Relaxed structures from a DFT study of a Ga dangling bond (backed by three N) near the interface of SiO2 on the polar faces of GaN

They can include metastable forms and reference structures, such as a clean host or a free molecule. Learned potentials proposed many of the starting structures, and made any amorphous part.

A reaction's end (Ga79H7N75O73Si33, charge +1), relaxed in r2SCAN:
267
Lattice="11.4786 0 0 -0.4415 11.4701 0 0.483 -0.349 25.1699" pbc="T T T"
N 2.291 8.871 0.438
N 8.451 7.227 0.513
N 4.586 11.134 0.597
N 9.371 4.208 0.704
N 6.24 4.907 0.746
N 3.212 5.759 0.719
N 0.107 6.504 0.718
N 5.403 8.034 0.686
N 1.881 0.486 0.848
N 1.001 3.496 0.85
N 10.702 9.587 0.827
N 7.715 10.372 0.837
N 10.306 1.211 0.907
N 7.187 1.949 0.892
N 4.099 2.75 0.963
Ga 4.063 9.371 1.21
Ga 3.713 0.908 1.336
Ga 8.004 5.457 1.264
Ga 1.869 7.086 1.261
Ga 10.244 7.76 1.251
Ga 7.189 8.57 1.321
Ga 1.02 10.115 1.316
Ga 6.751 0.135 1.37
Ga 8.966 2.455 1.429
Ga 2.753 4.023 1.437
Ga 11.112 4.765 1.36
Ga 4.987 6.226 1.368
Ga 0.556 1.731 1.493
Ga 5.871 3.211 1.518
Ga 9.446 10.912 1.487
N 10.241 7.803 3.248
N 4.08 9.343 3.218
N 6.741 0.148 3.337
N 3.672 0.919 3.324
N 11.137 4.753 3.324
N 8.049 5.525 3.261
N 4.973 6.283 3.315
N 1.885 7.073 3.251
N 7.178 8.562 3.28
N 1.012 10.096 3.284
N 0.575 1.708 3.417
N 8.94 2.467 3.386
N 5.859 3.219 3.435
N 2.757 4.007 3.374
N 9.408 10.871 3.416
Ga 1.906 0.407 3.948
Ga 3.203 5.801 3.947
Ga 0.109 6.551 3.9
Ga 8.497 7.29 3.933
Ga 5.401 8.076 3.914
Ga 2.339 8.839 3.925
Ga 10.732 9.567 3.941
Ga 4.534 11.106 3.948
Ga 10.278 1.2 4.006
Ga 7.179 1.927 3.998
Ga 4.075 2.707 3.992
Ga 0.989 3.504 3.993
Ga 9.366 4.269 3.956
Ga 6.303 5.025 3.972
Ga 7.622 10.344 3.956
N 1.892 0.412 5.907
N 7.164 1.943 5.94
N 4.073 2.722 5.949
N 0.988 3.494 5.933
N 9.366 4.275 5.917
N 6.292 5.031 5.928
N 3.214 5.797 5.904
N 0.116 6.553 5.887
N 8.497 7.308 5.91
N 5.412 8.076 5.895
N 2.341 8.846 5.898
N 10.738 9.585 5.907
N 7.619 10.353 5.917
N 4.535 11.115 5.921
N 10.277 1.196 5.957
Ga 3.647 0.923 6.543
Ga 0.587 1.696 6.541
Ga 8.929 2.48 6.52
Ga 5.852 3.244 6.548
Ga 2.749 4.022 6.543
Ga 11.141 4.765 6.528
Ga 1.889 7.063 6.518
Ga 10.264 7.818 6.535
Ga 1.018 10.113 6.546
Ga 9.397 10.857 6.515
Ga 6.743 0.159 6.558
Ga 8.042 5.535 6.576
Ga 4.973 6.3 6.567
Ga 7.171 8.58 6.551
Ga 4.101 9.338 6.565
N 6.753 0.17 8.524
N 3.645 0.934 8.503
N 0.602 1.685 8.504
N 8.912 2.484 8.454
N 5.847 3.257 8.506
N 2.726 4.038 8.488
N 11.142 4.75 8.491
N 4.978 6.298 8.545
N 1.897 7.066 8.472
N 10.256 7.835 8.524
N 7.172 8.594 8.527
N 1.029 10.13 8.529
N 9.409 10.86 8.469
N 8.025 5.533 8.552
N 4.111 9.34 8.553
Ga 10.26 1.215 8.997
Ga 0.138 6.541 9.045
Ga 7.163 1.976 9.132
Ga 4.055 2.757 9.057
Ga 0.99 3.47 9.143
Ga 9.366 4.241 9.108
Ga 8.47 7.314 9.148
Ga 2.323 8.825 9.142
Ga 10.748 9.634 9.121
Ga 4.538 11.159 9.121
Ga 1.915 0.429 9.208
Ga 6.259 5.01 9.237
Ga 3.206 5.795 9.18
Ga 5.44 8.055 9.204
Ga 7.659 10.375 9.154
N 10.231 1.237 10.881
N 4.004 2.799 10.946
N 0.127 6.554 10.988
N 7.135 1.986 11.093
N 0.93 3.432 11.145
N 9.364 4.226 11.052
N 3.198 5.799 11.114
N 2.348 8.82 11.107
N 7.731 10.398 11.107
N 4.528 11.176 11.111
N 8.477 7.321 11.16
N 5.461 8.075 11.236
N 10.802 9.617 11.158
N 1.945 0.439 11.283
N 6.237 4.994 11.272
Ga 10.278 7.822 11.389
Ga 4.111 9.371 11.488
Ga 11.118 4.776 11.554
Ga 6.789 0.189 11.704
Ga 3.76 1.087 11.744
Ga 0.446 1.594 11.667
Ga 8.924 2.441 11.688
Ga 5.732 3.151 11.734
Ga 8.051 5.486 11.74
Ga 9.513 10.973 11.656
Ga 2.72 4.013 11.782
Ga 1.88 7.04 11.793
Ga 7.232 8.666 11.889
Ga 1.096 10.091 11.927
Ga 4.907 6.287 11.963
O 10.968 0.298 13.161
O 4.893 2.065 13.201
H 2.661 3.955 13.307
H 1.637 6.905 13.319
O 6.657 -0.124 13.448
O 11.109 5.364 13.424
O 9.036 2.033 13.459
O 8.473 5.296 13.477
H 0.438 5.866 13.678
O 7.378 8.954 13.679
O 1.442 9.722 13.662
O 4.79 6.298 13.789
Si 9.868 0.905 14.264
Si 9.737 5.361 14.415
Si 7.067 10.377 14.407
O 8.503 11.121 14.737
Si 4.972 2.426 14.812
O 6.136 3.581 14.89
O 3.187 8.053 14.86
Si 2.389 9.465 14.933
O 3.543 10.619 14.929
Si 3.932 6.638 15.12
O 3.514 2.948 15.285
O 9.944 4.078 15.315
O 2.758 5.495 15.324
O 9.8 6.72 15.291
O 10.67 1.564 15.505
O 5.387 1.186 15.746
O 6.097 10.249 15.712
O 0.947 3.508 15.762
Si 2.486 4.015 15.942
O 7.518 5.726 15.989
Si 4.713 11.064 15.976
Si 10.905 3.053 16.106
Si 6.853 4.227 16.204
O 1.555 9.502 16.3
Si 8.641 6.856 16.436
O 4.809 6.736 16.518
O 8.28 8.432 16.614
O 7.9 3.166 16.817
O 10.529 9.846 16.863
O 5.667 4.416 17.291
O 2.709 4.078 17.512
Si 0.522 9.564 17.518
Si 9.052 9.586 17.488
O 4.182 10.772 17.471
O 10.381 3.107 17.648
O 8.12 10.897 17.694
Si 5.31 5.902 17.848
O 9.195 6.38 17.876
Si 8.816 3.079 18.164
O 0.543 8.149 18.326
O 0.952 10.78 18.514
O 6.666 6.396 18.64
Si 2.79 4.839 18.919
O 4.114 5.788 18.922
Si 4.84 -0.226 19.011
Si 7.986 0.2 19.026
O 8.519 1.719 18.956
O 9.39 9.108 19.003
O 6.397 0.155 19.129
O 8.384 4.306 19.144
Si 8.184 5.917 19.068
O 1.492 5.771 19.15
O 3.998 1.138 19.273
Si 1.012 7.25 19.598
Si 1.186 -0.169 20.047
O 2.905 3.629 19.958
O 3.974 10.015 19.998
O 1.656 1.36 20.294
Si 3.131 2.071 20.289
O 2.283 7.977 20.274
Si 9.447 10.032 20.347
O 8.111 10.932 20.359
O 10.665 11.092 20.404
O 8.623 6.593 20.458
O 11.259 7.036 20.65
Si 2.841 9.337 20.951
O 1.618 10.392 21.052
Si 9.808 7.31 21.304
O 9.572 8.904 21.477
O 3.963 2.183 21.665
O 5.351 0.038 22.322
O 3.239 8.936 22.481
Si 4.838 1.475 22.803
O 9.672 6.727 22.835
O 5.741 8.963 23.397
O 4.911 4.468 23.514
O 11.07 4.582 23.546
O 1.106 7.661 23.512
O 6.051 2.24 23.571
O 9.765 2.233 23.626
O 8.36 4.422 23.634
O 2.322 5.056 23.56
O 1.12 1.209 23.731
O 6.977 6.57 23.655
O 7.788 -0.239 23.8
O 4.279 6.915 23.798
O 8.338 8.643 23.81
Si 2.274 8.714 23.784
Ga 5.603 10.701 23.767
O 9.916 10.664 23.821
O 3.703 1.034 23.95
Ga 0.754 5.908 23.922
Si 8.532 7.057 23.937
O 1.628 10.214 23.876
Si 9.787 3.775 24.046
Ga 6.601 4.01 23.96
Ga 10.854 0.906 24.098
Si 3.772 5.392 24.089
Si 5.736 7.565 24.082
Si 8.448 10.177 24.232
Si 2.308 0.292 24.255
H 7.642 1.571 25.035
H 1.494 3.098 24.995
H 11.131 9.358 24.98
H 4.659 2.431 25.117

A reaction's end (Ga79H7N75O73Si33, charge +1), relaxed in r2SCAN:
267
Lattice="11.4786 0 0 -0.4415 11.4701 0 0.483 -0.349 25.1699" pbc="T T T"
N 2.299 8.861 0.441
N 8.455 7.216 0.514
N 4.59 11.127 0.607
N 9.377 4.197 0.706
N 3.217 5.748 0.724
N 0.114 6.495 0.722
N 5.406 8.024 0.692
N 6.244 4.895 0.75
N 10.706 9.576 0.831
N 7.718 10.367 0.847
N 1.884 0.475 0.851
N 10.31 1.201 0.91
N 7.192 1.939 0.901
N 1.005 3.483 0.855
N 4.105 2.737 0.97
Ga 4.068 9.361 1.217
Ga 3.715 0.897 1.346
Ga 8.009 5.446 1.266
Ga 1.876 7.077 1.265
Ga 10.249 7.748 1.254
Ga 7.194 8.561 1.324
Ga 1.026 10.103 1.317
Ga 6.755 0.126 1.382
Ga 8.973 2.445 1.435
Ga 2.758 4.011 1.44
Ga 11.118 4.754 1.363
Ga 4.993 6.216 1.373
Ga 0.56 1.717 1.499
Ga 5.875 3.2 1.525
Ga 9.451 10.902 1.494
N 4.085 9.33 3.226
N 6.747 0.133 3.348
N 3.673 0.904 3.334
N 11.142 4.737 3.327
N 8.054 5.508 3.262
N 4.98 6.268 3.32
N 1.892 7.059 3.257
N 10.246 7.788 3.251
N 7.184 8.549 3.282
N 1.017 10.083 3.286
N 0.578 1.691 3.424
N 8.946 2.45 3.393
N 5.863 3.203 3.442
N 2.761 3.991 3.377
N 9.413 10.858 3.421
Ga 3.21 5.784 3.949
Ga 0.115 6.536 3.903
Ga 8.501 7.273 3.933
Ga 5.409 8.062 3.918
Ga 2.343 8.828 3.93
Ga 10.737 9.553 3.943
Ga 1.908 0.391 3.96
Ga 10.283 1.183 4.021
Ga 7.186 1.912 4.006
Ga 4.079 2.691 3.998
Ga 0.994 3.487 3.996
Ga 9.369 4.252 3.96
Ga 6.31 5.009 3.977
Ga 7.63 10.328 3.966
Ga 4.539 11.093 3.955
N 1.891 0.392 5.922
N 7.17 1.925 5.949
N 0.993 3.472 5.935
N 9.367 4.254 5.919
N 6.3 5.011 5.932
N 3.223 5.774 5.908
N 0.124 6.533 5.891
N 8.5 7.286 5.905
N 5.422 8.059 5.9
N 2.346 8.837 5.906
N 10.742 9.567 5.905
N 7.63 10.332 5.929
N 4.542 11.1 5.928
N 10.282 1.173 5.974
N 4.074 2.702 5.957
Ga 8.934 2.46 6.533
Ga 2.747 4 6.549
Ga 11.142 4.739 6.525
Ga 1.902 7.048 6.508
Ga 10.263 7.802 6.529
Ga 9.408 10.83 6.54
Ga 6.752 0.138 6.564
Ga 3.648 0.902 6.552
Ga 0.589 1.68 6.561
Ga 5.855 3.224 6.552
Ga 8.05 5.517 6.586
Ga 4.984 6.281 6.563
Ga 7.184 8.557 6.565
Ga 4.113 9.323 6.563
Ga 1.009 10.095 6.564
N 6.763 0.144 8.529
N 3.64 0.907 8.513
N 0.603 1.675 8.527
N 8.918 2.459 8.467
N 5.842 3.232 8.508
N 2.716 4.012 8.502
N 11.138 4.722 8.483
N 4.991 6.277 8.543
N 1.927 7.054 8.465
N 10.256 7.807 8.497
N 7.192 8.563 8.54
N 9.429 10.818 8.498
N 8.031 5.514 8.559
N 4.13 9.325 8.553
N 1.01 10.107 8.557
Ga 10.264 1.18 9.014
Ga 0.138 6.525 8.977
Ga 7.163 1.952 9.131
Ga 4.051 2.73 9.064
Ga 9.366 4.221 9.124
Ga 3.231 5.76 9.149
Ga 2.341 8.833 9.108
Ga 4.547 11.144 9.124
Ga 1.905 0.411 9.228
Ga 0.972 3.462 9.181
Ga 6.268 4.984 9.235
Ga 8.502 7.289 9.191
Ga 5.459 8.034 9.205
Ga 10.74 9.557 9.198
Ga 7.67 10.347 9.167
N 10.229 1.191 10.895
N 0.199 6.532 10.877
N 3.982 2.772 10.953
N 7.122 1.961 11.086
N 9.352 4.21 11.068
N 3.231 5.765 11.123
N 2.373 8.835 11.109
N 7.736 10.37 11.119
N 4.531 11.163 11.112
N 0.897 3.437 11.213
N 8.503 7.272 11.179
N 5.48 8.053 11.238
N 1.928 0.418 11.302
N 6.214 4.96 11.257
N 10.787 9.498 11.251
Ga 1.909 7.035 11.478
Ga 4.15 9.362 11.498
Ga 11.09 4.824 11.613
Ga 6.801 0.167 11.711
Ga 0.423 1.578 11.714
Ga 8.917 2.417 11.672
Ga 5.72 3.122 11.732
Ga 10.319 7.629 11.664
Ga 9.525 10.919 11.681
Ga 3.751 1.058 11.753
Ga 2.709 3.979 11.806
Ga 8.016 5.45 11.768
Ga 7.27 8.626 11.895
Ga 1.067 10.073 11.941
Ga 4.942 6.273 11.974
O 10.692 6.029 13.083
O 10.969 0.328 13.186
O 4.879 2.039 13.204
H 2.713 3.975 13.33
H 1.195 6.696 13.327
O 8.939 1.983 13.433
O 6.193 11.28 13.444
H 1.824 7.106 13.501
O 8.218 5.311 13.55
O 7.407 8.92 13.689
O 1.433 9.695 13.67
O 4.804 6.345 13.794
Si 9.826 0.922 14.259
Si 9.63 5.568 14.257
Si 7.075 10.342 14.41
O 8.502 11.108 14.734
Si 4.965 2.415 14.812
O 3.105 8.012 14.816
O 6.069 3.624 14.864
Si 2.378 9.467 14.947
O 3.559 10.587 14.94
O 10.15 4.23 14.965
Si 3.941 6.645 15.129
O 3.514 2.904 15.327
O 2.813 5.469 15.313
O 9.65 6.82 15.279
O 10.584 1.665 15.475
O 5.422 1.174 15.726
O 0.985 3.486 15.689
O 6.105 10.223 15.717
Si 2.496 4.003 15.943
Si 10.896 3.189 15.95
O 7.38 5.845 16.009
Si 4.734 11.056 15.976
Si 6.785 4.317 16.153
O 1.56 9.525 16.318
Si 8.531 6.942 16.435
O 4.774 6.806 16.537
O 8.203 8.521 16.641
O 7.906 3.298 16.701
O 10.52 9.86 16.845
O 5.614 4.458 17.272
O 10.349 3.344 17.48
O 2.638 4.107 17.521
Si 0.503 9.575 17.521
Si 9.038 9.647 17.481
O 4.208 10.79 17.477
O 8.129 10.974 17.663
Si 5.272 5.941 17.855
O 9.122 6.462 17.86
Si 8.815 3.199 18.053
O 0.523 8.149 18.307
O 0.924 10.782 18.531
O 6.609 6.435 18.67
O 8.561 1.814 18.821
Si 2.753 4.861 18.93
O 4.066 5.822 18.913
Si 4.871 -0.191 19.013
Si 8.011 0.305 18.977
O 9.385 9.189 19.001
O 6.419 0.249 19.109
O 8.349 4.362 19.091
Si 8.14 5.972 19.06
O 1.461 5.791 19.206
O 3.997 1.153 19.272
Si 0.993 7.288 19.604
O 2.918 3.651 19.963
O 4.024 10.039 19.999
Si 1.198 -0.144 20.061
O 2.271 8.038 20.246
O 1.65 1.396 20.275
Si 3.132 2.09 20.288
O 8.145 11.068 20.324
Si 9.434 10.099 20.353
O 8.6 6.627 20.452
O 10.695 11.101 20.471
O 11.233 7.125 20.655
Si 2.872 9.371 20.943
O 1.68 10.459 21.059
Si 9.772 7.363 21.3
O 9.483 8.95 21.474
O 3.961 2.183 21.668
O 5.353 0.036 22.329
O 3.25 8.932 22.468
Si 4.837 1.473 22.805
O 9.66 6.752 22.822
O 5.733 8.961 23.409
O 4.918 4.468 23.513
O 11.063 4.592 23.546
O 1.123 7.651 23.508
O 6.051 2.237 23.574
O 9.774 2.23 23.625
O 8.364 4.421 23.639
O 2.325 5.042 23.567
O 1.122 1.195 23.732
O 6.973 6.564 23.658
O 7.79 -0.243 23.806
O 4.275 6.912 23.804
O 8.323 8.638 23.831
Si 2.291 8.704 23.777
Ga 5.604 10.701 23.776
O 9.916 10.654 23.828
Ga 0.761 5.902 23.925
Si 8.528 7.051 23.94
O 1.642 10.203 23.876
O 3.704 1.032 23.953
Si 9.791 3.771 24.048
Ga 6.604 4.005 23.965
Ga 10.857 0.897 24.101
Si 3.775 5.384 24.093
Si 5.734 7.56 24.088
Si 8.448 10.172 24.243
Si 2.313 0.282 24.257
H 7.647 1.559 25.044
H 1.499 3.083 25
H 11.134 9.348 24.984
H 4.665 2.415 25.124

A reaction's end (Ga79H7N75O73Si33, charge +1), relaxed in r2SCAN:
267
Lattice="11.4786 0 0 -0.4415 11.4701 0 0.483 -0.349 25.1699" pbc="T T T"
N 2.304 8.854 0.437
N 8.46 7.209 0.512
N 4.594 11.121 0.604
N 9.382 4.191 0.7
N 6.25 4.889 0.747
N 3.223 5.74 0.718
N 0.119 6.489 0.718
N 5.411 8.019 0.687
N 1.89 0.47 0.845
N 1.01 3.477 0.848
N 10.711 9.571 0.825
N 7.722 10.362 0.845
N 10.315 1.196 0.905
N 7.198 1.933 0.897
N 4.11 2.73 0.967
Ga 4.073 9.355 1.217
Ga 3.719 0.891 1.348
Ga 8.015 5.439 1.266
Ga 1.881 7.069 1.265
Ga 10.254 7.743 1.252
Ga 7.198 8.556 1.323
Ga 1.03 10.098 1.315
Ga 6.759 0.121 1.383
Ga 8.978 2.439 1.433
Ga 2.763 4.003 1.436
Ga 11.123 4.747 1.361
Ga 4.998 6.21 1.371
Ga 0.564 1.712 1.497
Ga 5.88 3.193 1.523
Ga 9.456 10.897 1.492
N 10.251 7.783 3.245
N 4.091 9.325 3.221
N 6.752 0.128 3.346
N 3.678 0.898 3.332
N 11.146 4.731 3.321
N 8.059 5.502 3.258
N 4.986 6.263 3.315
N 1.898 7.054 3.251
N 7.189 8.543 3.279
N 1.022 10.078 3.28
N 0.583 1.685 3.42
N 8.952 2.444 3.389
N 5.868 3.198 3.439
N 2.766 3.985 3.371
N 9.418 10.852 3.418
Ga 3.215 5.778 3.945
Ga 0.12 6.53 3.9
Ga 8.507 7.267 3.931
Ga 5.413 8.057 3.917
Ga 2.348 8.823 3.926
Ga 10.742 9.547 3.941
Ga 1.912 0.384 3.96
Ga 10.288 1.177 4.02
Ga 7.191 1.907 4.005
Ga 4.083 2.686 3.997
Ga 0.999 3.481 3.993
Ga 9.375 4.247 3.959
Ga 6.316 5.004 3.975
Ga 7.636 10.322 3.965
Ga 4.544 11.086 3.955
N 1.896 0.386 5.92
N 7.176 1.919 5.946
N 0.998 3.467 5.93
N 9.373 4.248 5.915
N 6.306 5.006 5.928
N 3.229 5.768 5.898
N 0.129 6.526 5.881
N 8.506 7.28 5.9
N 5.426 8.055 5.897
N 2.351 8.832 5.896
N 10.748 9.561 5.901
N 7.637 10.327 5.925
N 4.547 11.094 5.926
N 10.287 1.168 5.971
N 4.079 2.698 5.953
Ga 3.653 0.898 6.547
Ga 8.94 2.456 6.533
Ga 5.86 3.219 6.549
Ga 2.751 3.998 6.548
Ga 11.148 4.735 6.525
Ga 1.907 7.043 6.5
Ga 10.271 7.795 6.528
Ga 9.415 10.824 6.538
Ga 6.759 0.133 6.56
Ga 0.595 1.677 6.558
Ga 8.055 5.512 6.584
Ga 4.986 6.275 6.561
Ga 7.19 8.552 6.56
Ga 4.114 9.316 6.564
Ga 1.016 10.086 6.565
N 1.931 7.049 8.442
N 6.77 0.139 8.524
N 3.645 0.904 8.507
N 0.608 1.672 8.524
N 8.923 2.454 8.466
N 5.848 3.228 8.504
N 2.721 4.012 8.498
N 11.143 4.717 8.478
N 4.993 6.272 8.536
N 10.264 7.799 8.492
N 7.202 8.559 8.534
N 9.436 10.813 8.496
N 8.036 5.508 8.556
N 4.13 9.318 8.553
N 1.017 10.095 8.555
Ga 10.27 1.175 9.011
Ga 0.156 6.521 8.987
Ga 7.169 1.947 9.127
Ga 4.054 2.731 9.054
Ga 9.374 4.219 9.124
Ga 2.337 8.805 9.127
Ga 4.553 11.139 9.113
Ga 1.908 0.402 9.214
Ga 0.979 3.461 9.178
Ga 6.27 4.983 9.227
Ga 3.221 5.77 9.161
Ga 8.512 7.283 9.188
Ga 5.467 8.028 9.189
Ga 10.746 9.546 9.194
Ga 7.676 10.342 9.163
N 10.236 1.188 10.893
N 3.99 2.766 10.944
N 0.218 6.525 10.865
N 7.128 1.954 11.085
N 9.358 4.206 11.07
N 3.232 5.77 11.106
N 2.376 8.814 11.106
N 7.744 10.367 11.119
N 4.542 11.16 11.103
N 0.907 3.436 11.215
N 8.51 7.266 11.172
N 5.491 8.053 11.222
N 1.931 0.413 11.287
N 6.217 4.957 11.258
N 10.792 9.489 11.252
Ga 4.147 9.353 11.454
Ga 11.103 4.837 11.604
Ga 6.805 0.16 11.709
Ga 3.75 1.051 11.72
Ga 0.434 1.581 11.705
Ga 8.924 2.415 11.666
Ga 5.724 3.117 11.716
Ga 1.894 7.01 11.683
Ga 10.339 7.603 11.662
Ga 9.539 10.914 11.673
Ga 2.722 3.992 11.791
Ga 8.022 5.448 11.765
Ga 4.93 6.278 11.928
Ga 7.281 8.618 11.881
Ga 1.084 10.057 11.9
O 10.646 6.042 13.064
O 10.985 0.342 13.185
O 4.877 2.027 13.203
H 1.621 6.916 13.234
H 2.757 3.959 13.319
O 8.937 1.98 13.43
O 6.205 11.27 13.448
O 8.183 5.306 13.559
O 7.42 8.908 13.682
O 1.443 9.775 13.678
O 4.77 6.47 13.778
H 2.266 7.501 14.101
Si 9.835 0.925 14.248
Si 9.607 5.576 14.241
Si 7.104 10.332 14.397
O 8.527 11.099 14.725
Si 4.956 2.391 14.805
O 2.87 7.915 14.842
O 6.028 3.631 14.876
O 10.14 4.241 14.957
Si 2.319 9.564 14.978
O 3.645 10.462 14.968
Si 3.966 6.579 15.149
O 2.869 5.403 15.319
O 9.626 6.821 15.277
O 3.498 2.837 15.355
O 10.569 1.671 15.481
O 5.426 1.147 15.713
O 0.971 3.482 15.692
O 6.162 10.214 15.73
Si 10.875 3.198 15.942
Si 2.49 3.948 15.958
O 7.342 5.869 16.015
Si 4.794 11.032 15.998
Si 6.757 4.336 16.152
Si 8.516 6.952 16.433
O 1.554 9.613 16.36
O 4.745 6.871 16.545
O 7.869 3.319 16.713
O 8.2 8.531 16.66
O 10.507 9.882 16.845
O 5.569 4.5 17.253
O 10.324 3.365 17.472
O 2.614 4.096 17.533
Si 9.027 9.666 17.492
O 4.243 10.783 17.49
Si 0.471 9.607 17.556
O 8.111 10.986 17.678
Si 5.253 5.973 17.866
O 9.102 6.463 17.859
Si 8.795 3.218 18.054
O 0.523 8.158 18.291
O 0.883 10.803 18.572
O 6.588 6.456 18.677
O 8.555 1.831 18.823
Si 2.734 4.866 18.935
O 4.033 5.85 18.901
Si 4.872 -0.181 19.029
Si 8.005 0.324 18.993
O 9.407 9.227 19.012
O 6.413 0.277 19.135
O 8.322 4.374 19.097
Si 8.123 5.985 19.065
O 1.443 5.799 19.207
O 3.976 1.152 19.265
Si 0.98 7.301 19.602
O 2.925 3.665 19.971
O 4.022 10.042 20.003
Si 1.189 -0.121 20.107
O 2.254 8.058 20.237
O 1.647 1.418 20.302
Si 3.135 2.1 20.297
O 8.143 11.088 20.336
Si 9.432 10.122 20.378
O 8.583 6.646 20.45
O 10.691 11.122 20.533
O 11.215 7.145 20.642
Si 2.87 9.378 20.951
O 1.691 10.479 21.077
Si 9.758 7.373 21.303
O 9.465 8.958 21.481
O 3.987 2.187 21.659
O 5.355 0.029 22.329
O 3.253 8.92 22.465
Si 4.847 1.47 22.807
O 9.657 6.75 22.816
O 5.734 8.954 23.401
O 4.925 4.463 23.505
O 11.065 4.593 23.536
O 1.129 7.643 23.502
O 6.062 2.232 23.572
O 9.784 2.227 23.614
O 8.37 4.417 23.632
O 2.332 5.035 23.558
O 1.125 1.183 23.721
O 6.974 6.557 23.654
O 7.794 -0.251 23.799
O 4.278 6.906 23.799
O 8.323 8.631 23.834
Si 2.298 8.695 23.781
O 9.918 10.648 23.822
Ga 5.607 10.693 23.779
O 3.704 1.036 23.943
Ga 0.769 5.895 23.927
Si 8.529 7.044 23.942
O 1.655 10.196 23.872
Si 9.797 3.767 24.043
Ga 6.61 4.002 23.965
Ga 10.86 0.891 24.099
Si 3.781 5.377 24.089
Si 5.737 7.556 24.085
Si 8.451 10.166 24.243
Si 2.318 0.277 24.253
H 7.65 1.553 25.04
H 1.504 3.076 24.994
H 11.138 9.343 24.978
H 4.671 2.406 25.121
